Relaxed surfaces of SnO2 (Pbcn)

Miller indices refer to the conventional cell with roughly a = 4.7 Å, b = 5.7 Å, c = 10.5 Å. A slab's termination, or an adsorbate's site, needn't be the most stable one. Unless it was free, the lattice is the bulk crystal's, which may come from another functional.

A (100) slab (32 O and 16 Sn atoms), relaxed in r2SCAN:
48
Lattice="5.7591 0 0 0 10.5759 0 0 0 23.4919" pbc="T T F"
O 2.321 3.765 6.994
O 3.438 9.053 6.994
O 1.44 0.905 7.185
O 4.319 6.193 7.185
Sn 1.298 2.585 8.236
Sn 2.941 5.197 8.189
Sn 4.461 7.873 8.236
Sn 2.818 10.485 8.189
O 2.855 1.728 9.252
O 1.321 4.405 9.281
O 2.904 7.016 9.252
O 4.438 9.693 9.281
O 5.634 1.773 9.485
O 4.243 4.345 9.51
O 0.125 7.061 9.485
O 1.516 9.633 9.51
Sn 4.044 2.621 10.606
Sn 5.748 5.278 10.552
Sn 1.715 7.909 10.606
Sn 0.012 10.566 10.552
O 4.276 0.875 11.654
O 5.559 3.537 11.676
O 1.483 6.163 11.654
O 0.2 8.825 11.676
O 1.397 0.875 11.838
O 2.679 3.537 11.816
O 4.362 6.163 11.838
O 3.08 8.825 11.816
Sn 1.165 2.621 12.886
Sn 2.868 5.278 12.94
Sn 4.594 7.909 12.886
Sn 2.891 10.566 12.94
O 2.754 1.773 14.007
O 1.364 4.345 13.982
O 3.005 7.061 14.007
O 4.395 9.633 13.982
O 5.735 1.728 14.24
O 4.201 4.405 14.211
O 0.024 7.016 14.24
O 1.558 9.693 14.211
Sn 4.178 2.585 15.256
Sn 0.062 5.197 15.303
Sn 1.581 7.873 15.256
Sn 5.697 10.485 15.303
O 4.32 0.905 16.306
O 1.439 6.193 16.306
O 5.2 3.765 16.498
O 0.559 9.053 16.498

A (100) slab with OH added as an adsorbate (1 H, 33 O and 16 Sn atoms, net moment 1 μB), relaxed in r2SCAN with the first 32 atoms held:
50
Lattice="5.7591 0 0 0 10.5759 0 0 0 23.4919" pbc="T T F"
O 2.321 3.765 5.744
O 3.438 9.053 5.744
O 1.44 0.905 5.935
O 4.319 6.193 5.935
Sn 2.941 5.197 6.939
Sn 2.818 10.485 6.939
Sn 1.298 2.585 6.986
Sn 4.461 7.873 6.986
O 2.855 1.728 8.002
O 1.321 4.405 8.031
O 2.904 7.016 8.002
O 4.438 9.693 8.031
O 5.634 1.773 8.235
O 0.125 7.061 8.235
O 4.243 4.345 8.26
O 1.516 9.633 8.26
Sn 5.748 5.278 9.302
Sn 0.012 10.566 9.302
Sn 4.044 2.621 9.356
Sn 1.715 7.909 9.356
O 4.276 0.875 10.404
O 5.559 3.537 10.426
O 1.483 6.163 10.404
O 0.2 8.825 10.426
O 1.397 0.875 10.588
O 2.679 3.537 10.566
O 4.362 6.163 10.588
O 3.08 8.825 10.566
Sn 1.165 2.621 11.636
Sn 4.594 7.909 11.636
Sn 2.868 5.278 11.69
Sn 2.891 10.566 11.69
O 1.363 4.355 12.74
O 3.026 7.038 12.71
O 4.391 9.652 12.692
O 2.759 1.777 12.764
O 4.223 4.421 12.925
O 5.714 1.74 12.965
O 0.081 7.126 13.04
O 1.549 9.72 13.076
Sn 4.186 2.633 13.999
Sn 0.05 5.274 14.028
Sn 5.636 10.498 14.005
Sn 1.796 7.872 14.116
O 4.376 0.969 15.083
O 1.395 6.202 15.116
O 5.167 3.843 15.234
O 3.318 8.613 15.198
O 0.5 9.082 15.356
H 3.272 8.343 16.123

A (100) slab with OH added as an adsorbate (1 H, 33 O and 16 Sn atoms, net moment 1 μB), relaxed in r2SCAN with the first 32 atoms held:
50
Lattice="5.7591 0 0 0 10.5759 0 0 0 23.4919" pbc="T T F"
O 2.321 3.765 5.744
O 3.438 9.053 5.744
O 1.44 0.905 5.935
O 4.319 6.193 5.935
Sn 2.941 5.197 6.939
Sn 2.818 10.485 6.939
Sn 1.298 2.585 6.986
Sn 4.461 7.873 6.986
O 2.855 1.728 8.002
O 1.321 4.405 8.031
O 2.904 7.016 8.002
O 4.438 9.693 8.031
O 5.634 1.773 8.235
O 0.125 7.061 8.235
O 4.243 4.345 8.26
O 1.516 9.633 8.26
Sn 5.748 5.278 9.302
Sn 0.012 10.566 9.302
Sn 4.044 2.621 9.356
Sn 1.715 7.909 9.356
O 4.276 0.875 10.404
O 5.559 3.537 10.426
O 1.483 6.163 10.404
O 0.2 8.825 10.426
O 1.397 0.875 10.588
O 2.679 3.537 10.566
O 4.362 6.163 10.588
O 3.08 8.825 10.566
Sn 1.165 2.621 11.636
Sn 4.594 7.909 11.636
Sn 2.868 5.278 11.69
Sn 2.891 10.566 11.69
O 2.965 7.044 12.692
O 4.398 9.634 12.737
O 2.776 1.748 12.79
O 1.39 4.346 12.751
O 4.241 4.439 12.942
O 5.751 1.737 13.008
O 1.583 9.621 12.988
O 5.743 7.089 13.078
Sn 4.192 2.584 14.034
Sn 5.754 10.446 14.008
Sn 1.707 7.676 14.139
Sn 5.035 5.633 14.438
O 4.474 0.895 15.095
O 3.566 6.971 15.189
O 0.93 6.242 15.334
O 0.819 9.092 15.281
O 4.622 3.933 15.418
H 3.312 6.723 16.089

A (100) slab (32 O and 16 Sn atoms), relaxed in HSE06+D4 with the first 32 atoms held:
48
Lattice="5.7591 0 0 0 10.5759 0 0 0 23.4919" pbc="T T F"
O 2.321 3.765 5.744
O 3.438 9.053 5.744
O 1.44 0.905 5.935
O 4.319 6.193 5.935
Sn 2.941 5.197 6.939
Sn 2.818 10.485 6.939
Sn 1.298 2.585 6.986
Sn 4.461 7.873 6.986
O 2.855 1.728 8.002
O 1.321 4.405 8.031
O 2.904 7.016 8.002
O 4.438 9.693 8.031
O 5.634 1.773 8.235
O 0.125 7.061 8.235
O 4.243 4.345 8.26
O 1.516 9.633 8.26
Sn 5.748 5.278 9.302
Sn 0.012 10.566 9.302
Sn 4.044 2.621 9.356
Sn 1.715 7.909 9.356
O 4.276 0.875 10.404
O 5.559 3.537 10.426
O 1.483 6.163 10.404
O 0.2 8.825 10.426
O 1.397 0.875 10.588
O 2.679 3.537 10.566
O 4.362 6.163 10.588
O 3.08 8.825 10.566
Sn 1.165 2.621 11.636
Sn 4.594 7.909 11.636
Sn 2.868 5.278 11.69
Sn 2.891 10.566 11.69
O 2.759 1.775 12.743
O 1.363 4.345 12.715
O 3 7.063 12.743
O 4.396 9.633 12.715
O 4.197 4.406 12.946
O 1.562 9.694 12.946
O 5.744 1.723 12.973
O 0.015 7.011 12.973
Sn 4.189 2.579 13.971
Sn 0.063 5.19 14.021
Sn 1.57 7.867 13.971
Sn 5.696 10.478 14.021
O 4.329 0.905 15.011
O 1.431 6.193 15.011
O 5.197 3.762 15.202
O 0.562 9.05 15.202

A (100) slab with OH added as an adsorbate (1 H, 33 O and 16 Sn atoms, net moment 1 μB), relaxed in HSE06+D4 with the first 32 atoms held:
50
Lattice="5.7591 0 0 0 10.5759 0 0 0 23.4919" pbc="T T F"
O 2.321 3.765 5.744
O 3.438 9.053 5.744
O 1.44 0.905 5.935
O 4.319 6.193 5.935
Sn 2.941 5.197 6.939
Sn 2.818 10.485 6.939
Sn 1.298 2.585 6.986
Sn 4.461 7.873 6.986
O 2.855 1.728 8.002
O 1.321 4.405 8.031
O 2.904 7.016 8.002
O 4.438 9.693 8.031
O 5.634 1.773 8.235
O 0.125 7.061 8.235
O 4.243 4.345 8.26
O 1.516 9.633 8.26
Sn 5.748 5.278 9.302
Sn 0.012 10.566 9.302
Sn 4.044 2.621 9.356
Sn 1.715 7.909 9.356
O 4.276 0.875 10.404
O 5.559 3.537 10.426
O 1.483 6.163 10.404
O 0.2 8.825 10.426
O 1.397 0.875 10.588
O 2.679 3.537 10.566
O 4.362 6.163 10.588
O 3.08 8.825 10.566
Sn 1.165 2.621 11.636
Sn 4.594 7.909 11.636
Sn 2.868 5.278 11.69
Sn 2.891 10.566 11.69
O 1.358 4.357 12.722
O 3.021 7.039 12.684
O 4.392 9.655 12.67
O 2.759 1.778 12.754
O 5.714 1.74 12.94
O 4.217 4.424 12.91
O 0.078 7.133 13.028
O 1.55 9.726 13.081
Sn 4.194 2.633 13.967
Sn 0.048 5.277 13.996
Sn 5.633 10.502 13.961
Sn 1.815 7.86 14.098
O 4.387 0.97 15.034
O 1.383 6.201 15.075
O 3.348 8.555 15.144
O 5.165 3.845 15.187
O 0.49 9.1 15.348
H 3.244 8.403 16.086
